Relaxed crystal structures

Lu4O4SeS (P2/c), relaxed in PBE:
{"group": "P2/c", "cell": {"a": 6.628, "b": 7.496, "c": 6.489, "beta": 90.01}, "sites": [["Se", "2e", 0, 0.1247, 0.25], ["S", "2e", 0, 0.6246, 0.25], ["Lu", "4g", 0.2893, 0.1275, 0.5846], ["Lu", "4g", 0.2848, 0.6226, 0.582], ["O", "4g", 0.6278, 0.1263, 0.5824], ["O", "4g", 0.628, 0.6238, 0.5843]]}

Lu4O4SeS (C2/c), relaxed in PBE:
{"group": "C2/c", "cell": {"a": 13.255, "b": 7.496, "c": 6.488, "beta": 90.04}, "sites": [["Se", "4e", 0, 0.1249, 0.25], ["S", "4e", 0, 0.6248, 0.25], ["Lu", "8f", 0.1447, 0.1266, 0.586], ["Lu", "8f", 0.1424, 0.6234, 0.5804], ["O", "8f", 0.3145, 0.1251, 0.5849], ["O", "8f", 0.3134, 0.6249, 0.5817]]}

Lu6O7S2 (Pm), relaxed in PBE:
{"group": "Pm", "cell": {"a": 6.566, "b": 3.687, "c": 9.836, "beta": 103.52}, "sites": [["S", "1a", 0, 0, 0], ["S", "1b", 0.4946, 0.5, -0.0168], ["Lu", "1a", 0.7193, 0, 0.1645], ["Lu", "1b", 0.2438, 0.5, 0.1859], ["Lu", "1a", 0.462, 0, 0.4893], ["Lu", "1b", 0.0065, 0.5, 0.4997], ["Lu", "1a", 0.2575, 0, 0.798], ["Lu", "1b", 0.7552, 0.5, 0.7801], ["O", "1a", 0.4421, 0, 0.2472], ["O", "1b", 0.8671, 0.5, 0.2649], ["O", "1b", 0.2844, 0.5, 0.4034], ["O", "1a", 0.1603, 0, 0.5662], ["O", "1b", 0.6945, 0.5, 0.5465], ["O", "1a", 0.5665, 0, 0.7306], ["O", "1b", 0.0728, 0.5, 0.747]]}

Hg2SO4 (P2/c), relaxed in PBE:
{"group": "P2/c", "cell": {"a": 6.295, "b": 4.713, "c": 8.743, "beta": 92.35}, "sites": [["Hg", "4g", 0.1885, 0.0765, 0.9684], ["S", "2f", 0.5, 0.5742, 0.25], ["O", "4g", 0.3017, 0.4099, 0.2352], ["O", "4g", 0.5077, 0.7698, 0.109]]}
